Relaxed structures from a DFT study of Mg at the coincidence interface of Cu(111) with Ta-terminated trigonal Ta2N(0001)

They can include metastable forms and reference structures, such as a clean host or a free molecule. Learned potentials proposed many of the starting structures, and made any amorphous part.

A periodic cell (Cu90MgN18Ta36), relaxed in r2SCAN with the first 31 atoms held:
145
Lattice="8.849 2.1896 0 -6.3207 6.5687 0 0 0 24.4581" pbc="T T T"
N 0.414 4.614 19.546
N 3.371 5.349 19.546
N 1.256 7.543 19.546
N -0.437 1.718 19.59
N 2.528 2.434 19.555
N 5.494 3.158 19.59
N -2.545 3.871 19.59
N -4.647 6.081 19.555
N -1.689 6.802 19.555
Ta 1.271 1.219 20.847
Ta 4.208 1.929 20.847
Ta -2.966 5.6 20.847
Ta 7.206 2.64 20.903
Ta -0.844 3.46 20.903
Ta 2.095 4.14 20.853
Ta 4.999 4.837 20.903
Ta 0.005 6.324 20.853
Ta 2.941 7.042 20.853
Cu 0.53 4.938 23.033
Cu 3.032 5.288 23.033
Cu -3.376 7.295 23.031
Cu 1.479 7.28 23.033
Cu 0.284 0.52 23.115
Cu 1.645 2.766 23.072
Cu 4.096 3.133 23.115
Cu -1.868 5.094 23.115
Cu -4.493 5.151 23.072
Cu -0.961 7.4 23.072
Cu -0.794 2.678 23.284
Cu 6.504 2.988 23.284
Cu 5.651 5.271 23.284
Cu 2.956 2.183 0.713
Cu 1.734 4.364 0.678
Cu 0.376 6.528 0.678
Cu -4.641 6.581 0.714
Cu -2.124 6.56 0.713
Cu 2.929 6.622 0.678
Cu 0.461 2.139 0.807
Cu 5.407 2.175 0.805
Cu 7.938 2.178 0.757
Cu -0.807 4.329 0.756
Cu -3.356 4.442 0.805
Cu 4.229 4.438 0.756
Cu 6.736 4.378 0.882
Cu -0.838 1.449 2.847
Cu 4.194 1.447 2.817
Cu 1.694 1.452 2.819
Cu 2.944 3.646 2.79
Cu 5.457 3.641 2.846
Cu -2.113 3.663 2.847
Cu 0.429 3.652 2.809
Cu -0.851 5.836 2.791
Cu 1.679 5.836 2.76
Cu 4.195 5.848 2.808
Cu -3.38 5.854 2.819
Cu 0.411 8.011 2.808
Cu 2.943 8.028 2.79
Cu 0.41 0.716 4.876
Cu -0.852 2.92 4.883
Cu 1.669 2.913 4.862
Cu 4.198 2.923 4.876
Cu 6.737 2.913 4.882
Cu -4.638 5.1 4.86
Cu -2.106 5.107 4.877
Cu 0.416 5.113 4.87
Cu 2.933 5.103 4.868
Cu 5.466 5.102 4.882
Cu -3.38 7.295 4.872
Cu -0.851 7.303 4.861
Cu 1.681 7.288 4.867
Cu 0.39 2.179 6.927
Cu 2.947 2.196 6.902
Cu 5.474 2.204 6.927
Cu -3.367 4.358 6.927
Cu 1.677 4.351 6.94
Cu 6.731 4.373 6.945
Cu -4.66 6.564 6.902
Cu -2.11 6.55 6.903
Cu 0.389 6.573 6.941
Cu 2.957 6.576 6.939
Cu 7.971 2.171 6.957
Cu -0.83 4.358 6.959
Cu 4.204 4.401 6.958
Cu 4.244 1.417 8.896
Cu 1.686 1.507 8.897
Cu -3.436 5.817 8.898
Cu -0.877 1.477 9.027
Cu -2.127 3.612 9.028
Cu 3.064 3.63 9.015
Cu 5.497 3.653 9.027
Cu -0.929 5.73 9.018
Cu 2.885 8.139 9.014
Cu 0.43 3.57 9.093
Mg 1.673 5.833 9.113
Cu 4.256 5.887 9.092
Cu 0.337 8.044 9.092
Cu 2.941 0.728 10.772
Cu 0.517 1.133 11.106
Cu 4.497 2.626 11.105
Cu 2.068 3.016 11.125
Cu -2.52 4.997 11.106
Cu -4.926 5.404 11.123
Cu -0.967 6.91 11.125
Cu 6.897 2.937 11.179
Cu -0.952 3.055 11.18
Cu 5.395 4.955 11.177
Cu 0.472 4.944 11.258
Cu 3.049 5.249 11.257
Cu 1.502 7.329 11.256
Ta 2.934 0.734 13.259
Ta 5.913 1.482 13.358
Ta 0.8 2.938 13.357
Ta 3.755 3.67 13.357
Ta 6.728 4.383 13.397
Ta -1.251 5.124 13.359
Ta 1.673 5.841 13.412
Ta 4.625 6.538 13.355
Ta 2.512 8.732 13.36
N 2.513 2.419 14.635
N -4.631 6.09 14.635
N -1.711 6.828 14.635
N -0.428 1.695 14.657
N 5.452 3.168 14.658
N -2.533 3.908 14.658
N 0.408 4.622 14.688
N 3.364 5.357 14.688
N 1.249 7.549 14.688
Ta 1.255 1.22 15.92
Ta 4.199 1.95 15.92
Ta 7.15 2.684 15.942
Ta -0.855 3.41 15.942
Ta 2.097 4.134 15.943
Ta 5.048 4.872 15.942
Ta -2.96 5.607 15.919
Ta -0.016 6.333 15.943
Ta 2.943 7.065 15.943
Ta 5.891 1.46 18.289
Ta 8.844 2.191 18.29
Ta 0.834 2.909 18.288
Ta 3.791 3.64 18.29
Ta 6.736 4.373 18.313
Ta -1.276 5.1 18.29
Ta 1.679 5.834 18.282
Ta 4.634 6.563 18.289
Ta -3.377 7.293 18.28

A periodic cell (Cu90MgN18Ta36), relaxed in r2SCAN with the first 31 atoms held:
145
Lattice="8.849 2.1896 0 -6.3207 6.5687 0 0 0 24.4581" pbc="T T T"
N 0.414 4.614 19.546
N 3.371 5.349 19.546
N 1.256 7.543 19.546
N -0.437 1.718 19.59
N 2.528 2.434 19.555
N 5.494 3.158 19.59
N -2.545 3.871 19.59
N -4.647 6.081 19.555
N -1.689 6.802 19.555
Ta 1.271 1.219 20.847
Ta 4.208 1.929 20.847
Ta -2.966 5.6 20.847
Ta 7.206 2.64 20.903
Ta -0.844 3.46 20.903
Ta 2.095 4.14 20.853
Ta 4.999 4.837 20.903
Ta 0.005 6.324 20.853
Ta 2.941 7.042 20.853
Cu 0.53 4.938 23.033
Cu 3.032 5.288 23.033
Cu -3.376 7.295 23.031
Cu 1.479 7.28 23.033
Cu 0.284 0.52 23.115
Cu 1.645 2.766 23.072
Cu 4.096 3.133 23.115
Cu -1.868 5.094 23.115
Cu -4.493 5.151 23.072
Cu -0.961 7.4 23.072
Cu -0.794 2.678 23.284
Cu 6.504 2.988 23.284
Cu 5.651 5.271 23.284
Cu 2.961 2.177 0.715
Cu 1.739 4.359 0.678
Cu 0.381 6.523 0.68
Cu -4.638 6.578 0.714
Cu -2.12 6.557 0.717
Cu 2.932 6.616 0.677
Cu 0.465 2.134 0.804
Cu 5.411 2.169 0.808
Cu 7.94 2.173 0.758
Cu -0.803 4.326 0.756
Cu -3.352 4.44 0.803
Cu 4.234 4.433 0.757
Cu 6.74 4.375 0.88
Cu -0.833 1.441 2.842
Cu 1.7 1.447 2.819
Cu 4.204 1.437 2.827
Cu 0.436 3.646 2.806
Cu 2.954 3.637 2.79
Cu 5.465 3.632 2.847
Cu -2.108 3.657 2.843
Cu -3.38 5.849 2.82
Cu -0.845 5.829 2.794
Cu 1.686 5.827 2.764
Cu 4.204 5.84 2.804
Cu 0.418 8 2.815
Cu 2.947 8.017 2.787
Cu 0.417 0.697 4.859
Cu -0.844 2.911 4.871
Cu 1.681 2.912 4.865
Cu 4.212 2.908 4.881
Cu 6.747 2.901 4.882
Cu -4.641 5.081 4.865
Cu -2.11 5.105 4.866
Cu 0.425 5.102 4.873
Cu 2.952 5.093 4.864
Cu 5.478 5.09 4.879
Cu -3.375 7.289 4.877
Cu -0.834 7.283 4.882
Cu 1.688 7.269 4.88
Cu 0.406 2.149 6.892
Cu 2.949 2.2 6.913
Cu 5.494 2.183 6.933
Cu 7.982 2.153 6.947
Cu -3.37 4.341 6.92
Cu -0.85 4.354 6.924
Cu 1.709 4.376 6.941
Cu 6.751 4.362 6.948
Cu -4.656 6.529 6.89
Cu -2.107 6.545 6.911
Cu 4.233 4.379 6.956
Cu 0.417 6.535 6.994
Cu 2.948 6.545 6.974
Cu 1.713 1.414 8.872
Cu 4.247 1.433 8.901
Cu -3.416 5.779 8.899
Cu -0.877 1.414 9.015
Cu -2.166 3.592 9.032
Cu 5.519 3.621 9.032
Cu 3.083 3.665 9.038
Cu -0.908 5.755 9.021
Cu 2.876 8.067 9.014
Mg 0.478 3.58 9.114
Cu 1.692 5.863 9.096
Cu 4.204 5.877 9.082
Cu 0.356 7.98 9.096
Cu -3.358 7.28 10.768
Cu 0.529 1.164 11.092
Cu 4.534 2.614 11.117
Cu -2.519 4.987 11.106
Cu -4.918 5.425 11.133
Cu -0.969 6.902 11.144
Cu 6.923 2.932 11.186
Cu 2.139 2.984 11.19
Cu -0.982 3.071 11.232
Cu 5.371 4.949 11.177
Cu 3.01 5.257 11.2
Cu 1.515 7.302 11.209
Cu 0.491 4.981 11.256
Ta 2.93 0.743 13.258
Ta 2.509 8.732 13.345
Ta 5.914 1.483 13.361
Ta 0.797 2.944 13.36
Ta 3.756 3.68 13.355
Ta 6.715 4.378 13.412
Ta -1.248 5.127 13.358
Ta 1.682 5.849 13.412
Ta 4.625 6.543 13.352
N 2.514 2.424 14.636
N -4.633 6.095 14.631
N -1.714 6.831 14.633
N -0.428 1.693 14.654
N 5.446 3.165 14.663
N -2.535 3.913 14.658
N 0.41 4.627 14.687
N 3.365 5.361 14.689
N 1.252 7.553 14.685
Ta 1.254 1.222 15.92
Ta 4.199 1.952 15.922
Ta 7.151 2.685 15.942
Ta -0.855 3.412 15.94
Ta 2.096 4.136 15.942
Ta 5.047 4.875 15.943
Ta -2.96 5.609 15.919
Ta -0.017 6.335 15.94
Ta 2.943 7.069 15.941
Ta 5.891 1.46 18.29
Ta 8.844 2.191 18.291
Ta 0.834 2.91 18.288
Ta 3.791 3.641 18.291
Ta 6.736 4.373 18.312
Ta -1.276 5.101 18.289
Ta 1.678 5.834 18.281
Ta 4.634 6.563 18.29
Ta -3.377 7.293 18.28

A periodic cell (Cu90MgN18Ta36), relaxed in r2SCAN with the first 31 atoms held:
145
Lattice="8.849 2.1896 0 -6.3207 6.5687 0 0 0 24.4581" pbc="T T T"
N 0.414 4.614 19.546
N 3.371 5.349 19.546
N 1.256 7.543 19.546
N -0.437 1.718 19.59
N 2.528 2.434 19.555
N 5.494 3.158 19.59
N -2.545 3.871 19.59
N -4.647 6.081 19.555
N -1.689 6.802 19.555
Ta 1.271 1.219 20.847
Ta 4.208 1.929 20.847
Ta -2.966 5.6 20.847
Ta 7.206 2.64 20.903
Ta -0.844 3.46 20.903
Ta 2.095 4.14 20.853
Ta 4.999 4.837 20.903
Ta 0.005 6.324 20.853
Ta 2.941 7.042 20.853
Cu 0.53 4.938 23.033
Cu 3.032 5.288 23.033
Cu -3.376 7.295 23.031
Cu 1.479 7.28 23.033
Cu 0.284 0.52 23.115
Cu 1.645 2.766 23.072
Cu 4.096 3.133 23.115
Cu -1.868 5.094 23.115
Cu -4.493 5.151 23.072
Cu -0.961 7.4 23.072
Cu -0.794 2.678 23.284
Cu 6.504 2.988 23.284
Cu 5.651 5.271 23.284
Cu 2.953 2.177 0.717
Cu 1.731 4.358 0.68
Cu 0.373 6.52 0.678
Cu -4.644 6.576 0.715
Cu -2.128 6.554 0.715
Cu 2.925 6.615 0.68
Cu 0.458 2.133 0.804
Cu 5.403 2.168 0.804
Cu 7.934 2.17 0.755
Cu -0.811 4.322 0.756
Cu -3.362 4.436 0.806
Cu 4.225 4.433 0.759
Cu 6.732 4.372 0.88
Cu -0.845 1.435 2.839
Cu 1.687 1.448 2.821
Cu 4.191 1.435 2.821
Cu 0.422 3.642 2.81
Cu 2.938 3.637 2.797
Cu 5.45 3.628 2.845
Cu -2.123 3.651 2.843
Cu -3.39 5.844 2.823
Cu -0.858 5.823 2.79
Cu 1.673 5.824 2.767
Cu 4.187 5.837 2.814
Cu 0.406 7.996 2.806
Cu 2.939 8.019 2.788
Cu 0.401 0.706 4.869
Cu -0.864 2.895 4.865
Cu 1.659 2.914 4.878
Cu 4.191 2.904 4.88
Cu 6.727 2.89 4.874
Cu -4.654 5.081 4.873
Cu -2.121 5.093 4.87
Cu 0.407 5.097 4.875
Cu 2.924 5.089 4.887
Cu 5.455 5.084 4.88
Cu -3.396 7.288 4.866
Cu -0.852 7.278 4.868
Cu 1.682 7.274 4.866
Cu 0.382 2.166 6.923
Cu 2.923 2.196 6.905
Cu 5.468 2.166 6.928
Cu 7.968 2.163 6.946
Cu -3.379 4.333 6.925
Cu -0.856 4.314 6.922
Cu 6.716 4.338 6.934
Cu -4.68 6.542 6.895
Cu -2.137 6.542 6.889
Cu 0.419 6.553 6.949
Cu 1.655 4.369 6.994
Cu 4.2 4.372 6.96
Cu 2.936 6.547 6.981
Cu 1.67 1.447 8.89
Cu 4.196 1.448 8.895
Cu -3.493 5.767 8.891
Cu -0.874 1.464 9.019
Cu -2.183 3.54 9.017
Cu 5.472 3.602 9.028
Cu 3.015 3.664 9.03
Cu 2.834 8.067 9.02
Cu 0.492 3.539 9.095
Mg -0.885 5.708 9.081
Cu 1.709 5.822 9.097
Cu 4.2 5.853 9.092
Cu 0.351 8.021 9.081
Cu -3.388 7.234 10.758
Cu 0.506 1.137 11.099
Cu 4.51 2.578 11.119
Cu 2.104 2.954 11.146
Cu -2.585 4.94 11.141
Cu -4.977 5.395 11.142
Cu 6.906 2.919 11.181
Cu -0.963 3.064 11.152
Cu 0.534 4.909 11.24
Cu 5.361 4.905 11.177
Cu 3.01 5.234 11.211
Cu 1.456 7.272 11.197
Cu -1.018 6.869 11.263
Ta 2.946 0.744 13.254
Ta 3.754 3.68 13.349
Ta 2.509 8.73 13.346
Ta 5.923 1.503 13.395
Ta -2.116 2.205 13.387
Ta 0.801 2.939 13.354
Ta -1.241 5.12 13.357
Ta 1.677 5.848 13.406
Ta 4.622 6.539 13.363
N 2.515 2.424 14.632
N -4.629 6.097 14.628
N -1.71 6.827 14.638
N -0.426 1.696 14.653
N 5.451 3.187 14.662
N -2.531 3.912 14.659
N 0.414 4.626 14.687
N 3.362 5.358 14.687
N 1.26 7.551 14.691
Ta 1.258 1.222 15.918
Ta 4.199 1.955 15.923
Ta 7.154 2.689 15.942
Ta -0.853 3.413 15.941
Ta 2.099 4.138 15.941
Ta 5.05 4.875 15.942
Ta -2.959 5.611 15.921
Ta -0.015 6.336 15.942
Ta 2.945 7.069 15.941
Ta 5.892 1.46 18.288
Ta 8.844 2.192 18.291
Ta 0.834 2.91 18.287
Ta 3.792 3.641 18.292
Ta 6.736 4.374 18.313
Ta -1.276 5.101 18.29
Ta 1.679 5.834 18.282
Ta 4.635 6.564 18.289
Ta -3.376 7.293 18.28

A periodic cell (Cu90MgN18Ta36), relaxed in r2SCAN with the first 31 atoms held:
145
Lattice="8.849 2.1896 0 -6.3207 6.5687 0 0 0 24.4581" pbc="T T T"
N 0.414 4.614 19.546
N 3.371 5.349 19.546
N 1.256 7.543 19.546
N -0.437 1.718 19.59
N 2.528 2.434 19.555
N 5.494 3.158 19.59
N -2.545 3.871 19.59
N -4.647 6.081 19.555
N -1.689 6.802 19.555
Ta 1.271 1.219 20.847
Ta 4.208 1.929 20.847
Ta -2.966 5.6 20.847
Ta 7.206 2.64 20.903
Ta -0.844 3.46 20.903
Ta 2.095 4.14 20.853
Ta 4.999 4.837 20.903
Ta 0.005 6.324 20.853
Ta 2.941 7.042 20.853
Cu 0.53 4.938 23.033
Cu 3.032 5.288 23.033
Cu -3.376 7.295 23.031
Cu 1.479 7.28 23.033
Cu 0.284 0.52 23.115
Cu 1.645 2.766 23.072
Cu 4.096 3.133 23.115
Cu -1.868 5.094 23.115
Cu -4.493 5.151 23.072
Cu -0.961 7.4 23.072
Cu -0.794 2.678 23.284
Cu 6.504 2.988 23.284
Cu 5.651 5.271 23.284
Cu 2.955 2.181 0.716
Cu 1.735 4.364 0.676
Cu 0.374 6.527 0.676
Cu -4.643 6.58 0.72
Cu -2.127 6.559 0.715
Cu 2.928 6.622 0.68
Cu 0.462 2.137 0.807
Cu 5.405 2.172 0.804
Cu 7.937 2.176 0.757
Cu -0.807 4.327 0.754
Cu -3.357 4.442 0.805
Cu 4.229 4.439 0.755
Cu 6.737 4.376 0.879
Cu -0.837 1.446 2.843
Cu 4.192 1.441 2.82
Cu 1.693 1.454 2.828
Cu 2.944 3.647 2.788
Cu 5.456 3.637 2.838
Cu -2.114 3.66 2.841
Cu 0.433 3.654 2.805
Cu -0.855 5.829 2.787
Cu 1.674 5.838 2.76
Cu 4.192 5.849 2.808
Cu -3.386 5.851 2.828
Cu 0.409 8.006 2.807
Cu 2.94 8.028 2.798
Cu 0.409 0.719 4.883
Cu -0.841 2.922 4.862
Cu 1.676 2.924 4.875
Cu 4.196 2.917 4.865
Cu 6.736 2.909 4.869
Cu -4.653 5.095 4.881
Cu -2.117 5.098 4.875
Cu 0.412 5.112 4.873
Cu 2.921 5.112 4.861
Cu 5.462 5.099 4.867
Cu -3.384 7.292 4.884
Cu -0.85 7.281 4.857
Cu 1.675 7.29 4.882
Cu -2.098 2.194 6.903
Cu 0.406 2.193 6.924
Cu 2.953 2.203 6.916
Cu 5.473 2.168 6.891
Cu -3.386 4.34 6.932
Cu -0.839 4.357 6.944
Cu 4.182 4.401 6.913
Cu -2.111 6.533 6.905
Cu -4.668 6.558 6.918
Cu 7.964 2.189 6.967
Cu 1.667 4.384 6.966
Cu 0.407 6.556 6.973
Cu 2.924 6.571 6.981
Cu 4.235 1.388 8.902
Cu 1.688 1.495 8.908
Cu -3.427 5.804 8.9
Cu -0.819 1.493 9.024
Mg 5.487 3.647 9.048
Cu -2.113 3.663 9.016
Cu 2.963 3.675 9.004
Cu -0.857 5.746 9.017
Cu 2.863 8.094 9.033
Cu 0.442 3.613 9.078
Cu 1.673 5.823 9.09
Cu 4.18 5.919 9.089
Cu 0.382 7.958 9.086
Cu -3.381 7.27 10.777
Cu 0.522 1.116 11.113
Cu 2.08 2.979 11.137
Cu -2.511 4.986 11.103
Cu -4.914 5.39 11.139
Cu -0.965 6.894 11.138
Cu 4.492 2.58 11.174
Cu 6.917 2.905 11.207
Cu -0.954 3.04 11.165
Cu 0.493 4.942 11.202
Cu 5.374 4.974 11.244
Cu 3.013 5.229 11.194
Cu 1.52 7.284 11.204
Ta 2.934 0.734 13.265
Ta -1.242 5.119 13.347
Ta 5.914 1.475 13.366
Ta 0.798 2.938 13.354
Ta 3.746 3.681 13.361
Ta 6.733 4.379 13.404
Ta 1.67 5.837 13.397
Ta 4.622 6.545 13.373
Ta 2.51 8.721 13.358
N 2.512 2.419 14.634
N -4.631 6.094 14.64
N -1.71 6.822 14.634
N -0.423 1.691 14.657
N 5.45 3.168 14.655
N -2.529 3.911 14.658
N 0.409 4.622 14.685
N 3.359 5.362 14.689
N 1.252 7.543 14.686
Ta 1.256 1.22 15.921
Ta 4.201 1.951 15.92
Ta 7.15 2.684 15.941
Ta -0.855 3.41 15.942
Ta 2.097 4.135 15.94
Ta 5.049 4.871 15.941
Ta -2.958 5.607 15.922
Ta -0.016 6.333 15.941
Ta 2.943 7.065 15.943
Ta 5.891 1.459 18.289
Ta 8.844 2.191 18.291
Ta 0.834 2.91 18.288
Ta 3.791 3.64 18.29
Ta 6.736 4.373 18.312
Ta -1.276 5.1 18.291
Ta 1.679 5.834 18.282
Ta 4.634 6.562 18.289
Ta -3.376 7.293 18.281

A periodic cell (Cu90MgN18Ta36), relaxed in r2SCAN with the first 31 atoms held:
145
Lattice="8.849 2.1896 0 -6.3207 6.5687 0 0 0 24.4581" pbc="T T T"
N 0.414 4.614 19.546
N 3.371 5.349 19.546
N 1.256 7.543 19.546
N -0.437 1.718 19.59
N 2.528 2.434 19.555
N 5.494 3.158 19.59
N -2.545 3.871 19.59
N -4.647 6.081 19.555
N -1.689 6.802 19.555
Ta 1.271 1.219 20.847
Ta 4.208 1.929 20.847
Ta -2.966 5.6 20.847
Ta 7.206 2.64 20.903
Ta -0.844 3.46 20.903
Ta 2.095 4.14 20.853
Ta 4.999 4.837 20.903
Ta 0.005 6.324 20.853
Ta 2.941 7.042 20.853
Cu 0.53 4.938 23.033
Cu 3.032 5.288 23.033
Cu -3.376 7.295 23.031
Cu 1.479 7.28 23.033
Cu 0.284 0.52 23.115
Cu 1.645 2.766 23.072
Cu 4.096 3.133 23.115
Cu -1.868 5.094 23.115
Cu -4.493 5.151 23.072
Cu -0.961 7.4 23.072
Cu -0.794 2.678 23.284
Cu 6.504 2.988 23.284
Cu 5.651 5.271 23.284
Cu 2.951 2.179 0.714
Cu 1.729 4.362 0.68
Cu 0.371 6.523 0.679
Cu -4.648 6.578 0.717
Cu -2.131 6.555 0.714
Cu 2.922 6.618 0.683
Cu 0.458 2.137 0.804
Cu 5.402 2.169 0.802
Cu 7.934 2.173 0.757
Cu -0.814 4.325 0.754
Cu -3.365 4.438 0.805
Cu 4.224 4.435 0.757
Cu 6.732 4.372 0.877
Cu -0.841 1.444 2.839
Cu 4.187 1.437 2.816
Cu 1.686 1.451 2.821
Cu 2.935 3.643 2.791
Cu 5.449 3.631 2.838
Cu -2.126 3.651 2.837
Cu 0.416 3.652 2.807
Cu -3.397 5.846 2.821
Cu -0.863 5.827 2.791
Cu 1.668 5.83 2.773
Cu 4.182 5.841 2.814
Cu 0.404 8.001 2.808
Cu 2.931 8.022 2.798
Cu 0.405 0.713 4.876
Cu -0.869 2.912 4.874
Cu 1.647 2.926 4.858
Cu 4.186 2.91 4.864
Cu 6.737 2.905 4.86
Cu -4.665 5.087 4.878
Cu -2.13 5.083 4.858
Cu 0.397 5.109 4.888
Cu 2.917 5.095 4.886
Cu 5.448 5.083 4.875
Cu -3.394 7.286 4.866
Cu -0.856 7.284 4.865
Cu 1.667 7.278 4.888
Cu 0.372 2.185 6.917
Cu 2.901 2.207 6.874
Cu 5.484 2.198 6.887
Cu 7.974 2.175 6.948
Cu -3.401 4.324 6.916
Cu 6.715 4.36 6.938
Cu -2.124 6.506 6.871
Cu -4.665 6.552 6.912
Cu -0.864 4.341 6.954
Cu 1.647 4.381 6.979
Cu 4.191 4.365 6.962
Cu 0.381 6.561 6.999
Cu 2.918 6.552 6.987
Mg 4.219 1.415 8.929
Cu 1.62 1.476 8.898
Cu -3.446 5.746 8.893
Cu -0.895 1.474 9.016
Cu -2.15 3.606 9.02
Cu 2.973 3.708 9.019
Cu 5.481 3.659 9.042
Cu -0.856 5.684 9.046
Cu 2.868 8.077 9.018
Cu 0.444 3.585 9.082
Cu 1.653 5.841 9.103
Cu 4.182 5.859 9.089
Cu 0.4 8.01 9.082
Cu -3.485 7.191 10.806
Cu 0.463 1.096 11.096
Cu 2.074 2.931 11.121
Cu -2.543 4.955 11.111
Cu -4.978 5.327 11.132
Cu 4.491 2.596 11.185
Cu 6.87 2.915 11.168
Cu -0.964 3.043 11.161
Cu 0.49 4.928 11.21
Cu 5.351 4.936 11.185
Cu 2.983 5.195 11.203
Cu -1.009 6.865 11.177
Cu 1.464 7.283 11.212
Ta 2.959 0.753 13.276
Ta 0.799 2.939 13.348
Ta 5.918 1.485 13.371
Ta 3.746 3.688 13.372
Ta 6.73 4.384 13.388
Ta -1.242 5.119 13.354
Ta 1.673 5.843 13.4
Ta 4.632 6.542 13.362
Ta 2.51 8.725 13.35
N 2.511 2.426 14.639
N -4.627 6.098 14.629
N -1.702 6.825 14.641
N -0.424 1.694 14.651
N 5.455 3.177 14.659
N -2.527 3.909 14.658
N 0.412 4.624 14.685
N 3.364 5.369 14.69
N 1.256 7.549 14.687
Ta 1.257 1.222 15.919
Ta 4.203 1.955 15.923
Ta 7.154 2.688 15.942
Ta -0.853 3.412 15.939
Ta 2.099 4.138 15.941
Ta 5.052 4.876 15.943
Ta -2.958 5.61 15.921
Ta -0.013 6.336 15.942
Ta 2.946 7.068 15.942
Ta 5.892 1.46 18.289
Ta 8.844 2.192 18.291
Ta 0.835 2.91 18.288
Ta 3.792 3.641 18.29
Ta 6.736 4.374 18.313
Ta -1.275 5.101 18.289
Ta 1.679 5.835 18.282
Ta 4.635 6.563 18.29
Ta -3.376 7.293 18.28

A periodic cell (Cu90MgN18Ta36), relaxed in r2SCAN with the first 31 atoms held:
145
Lattice="8.849 2.1896 0 -6.3207 6.5687 0 0 0 24.4581" pbc="T T T"
N 0.414 4.614 19.546
N 3.371 5.349 19.546
N 1.256 7.543 19.546
N -0.437 1.718 19.59
N 2.528 2.434 19.555
N 5.494 3.158 19.59
N -2.545 3.871 19.59
N -4.647 6.081 19.555
N -1.689 6.802 19.555
Ta 1.271 1.219 20.847
Ta 4.208 1.929 20.847
Ta -2.966 5.6 20.847
Ta 7.206 2.64 20.903
Ta -0.844 3.46 20.903
Ta 2.095 4.14 20.853
Ta 4.999 4.837 20.903
Ta 0.005 6.324 20.853
Ta 2.941 7.042 20.853
Cu 0.53 4.938 23.033
Cu 3.032 5.288 23.033
Cu -3.376 7.295 23.031
Cu 1.479 7.28 23.033
Cu 0.284 0.52 23.115
Cu 1.645 2.766 23.072
Cu 4.096 3.133 23.115
Cu -1.868 5.094 23.115
Cu -4.493 5.151 23.072
Cu -0.961 7.4 23.072
Cu -0.794 2.678 23.284
Cu 6.504 2.988 23.284
Cu 5.651 5.271 23.284
Cu 2.962 2.18 0.713
Cu 1.74 4.362 0.675
Cu 0.38 6.525 0.676
Cu -4.636 6.579 0.715
Cu -2.12 6.558 0.716
Cu 2.933 6.62 0.677
Cu 0.468 2.136 0.801
Cu 5.411 2.172 0.803
Cu 7.942 2.175 0.754
Cu -0.802 4.327 0.754
Cu -3.352 4.442 0.805
Cu 4.234 4.439 0.754
Cu 6.742 4.377 0.877
Cu -0.827 1.446 2.835
Cu 4.204 1.442 2.819
Cu 1.706 1.452 2.818
Cu 0.44 3.648 2.801
Cu 2.956 3.647 2.784
Cu 5.466 3.639 2.836
Cu -2.105 3.661 2.84
Cu -0.844 5.83 2.791
Cu 1.686 5.833 2.757
Cu 4.201 5.848 2.809
Cu -3.375 5.85 2.827
Cu 0.419 8.004 2.802
Cu 2.951 8.025 2.788
Cu 0.429 0.716 4.862
Cu -0.838 2.917 4.864
Cu 1.693 2.923 4.859
Cu 4.213 2.919 4.862
Cu 6.751 2.909 4.857
Cu -4.639 5.095 4.877
Cu -2.1 5.101 4.879
Cu 0.427 5.1 4.867
Cu 2.939 5.105 4.869
Cu 5.475 5.102 4.868
Cu -3.366 7.291 4.878
Cu -0.833 7.287 4.863
Cu 1.692 7.28 4.864
Cu 0.432 2.195 6.888
Cu 2.97 2.203 6.901
Cu 5.495 2.191 6.893
Cu 7.997 2.174 6.917
Cu -3.367 4.351 6.931
Cu 4.213 4.399 6.928
Cu 6.744 4.374 6.908
Cu -2.09 6.542 6.912
Cu 0.423 6.531 6.941
Cu -4.649 6.558 6.911
Cu -0.831 4.345 6.954
Cu 1.692 4.37 6.973
Cu 2.945 6.564 6.98
Cu 4.271 1.438 8.89
Cu -0.812 1.504 8.917
Cu 1.706 1.506 8.887
Cu -3.409 5.811 8.901
Cu -2.124 3.602 9.032
Cu 5.492 3.65 8.954
Cu 3.041 3.677 9.011
Cu -0.865 5.729 9.022
Cu 0.383 7.953 8.97
Cu 2.87 8.095 9.028
Cu 0.468 3.612 9.078
Cu 1.688 5.817 9.076
Cu 4.217 5.892 9.079
Cu 2.972 0.738 10.764
Mg 6.908 2.888 11.039
Cu 0.572 1.132 11.095
Cu 4.42 2.68 11.081
Cu 2.027 3.03 11.117
Cu -2.472 5.021 11.092
Cu -4.882 5.412 11.13
Cu -0.945 6.973 11.114
Cu -0.916 3.071 11.192
Cu 0.478 4.992 11.194
Cu 5.396 5.005 11.171
Cu 3.039 5.227 11.199
Cu 1.57 7.236 11.179
Ta 2.93 0.73 13.259
Ta 5.896 1.474 13.385
Ta 0.796 2.936 13.358
Ta 3.756 3.676 13.352
Ta 6.717 4.403 13.433
Ta -1.247 5.128 13.351
Ta 1.672 5.838 13.398
Ta 4.621 6.544 13.361
Ta 2.51 8.727 13.351
N 2.513 2.421 14.634
N -4.635 6.094 14.638
N -1.718 6.825 14.642
N -0.425 1.689 14.657
N 5.445 3.168 14.669
N -2.535 3.926 14.664
N 0.408 4.624 14.684
N 3.358 5.361 14.685
N 1.25 7.546 14.683
Ta 1.253 1.222 15.924
Ta 4.194 1.954 15.927
Ta 7.15 2.684 15.943
Ta -0.856 3.411 15.941
Ta 2.094 4.138 15.94
Ta 5.044 4.875 15.944
Ta -2.96 5.608 15.923
Ta -0.017 6.334 15.943
Ta 2.94 7.067 15.944
Ta 5.891 1.46 18.29
Ta 8.844 2.191 18.291
Ta 0.834 2.91 18.288
Ta 3.791 3.641 18.292
Ta 6.735 4.374 18.312
Ta -1.276 5.1 18.291
Ta 1.678 5.834 18.282
Ta 4.633 6.563 18.29
Ta -3.377 7.293 18.283
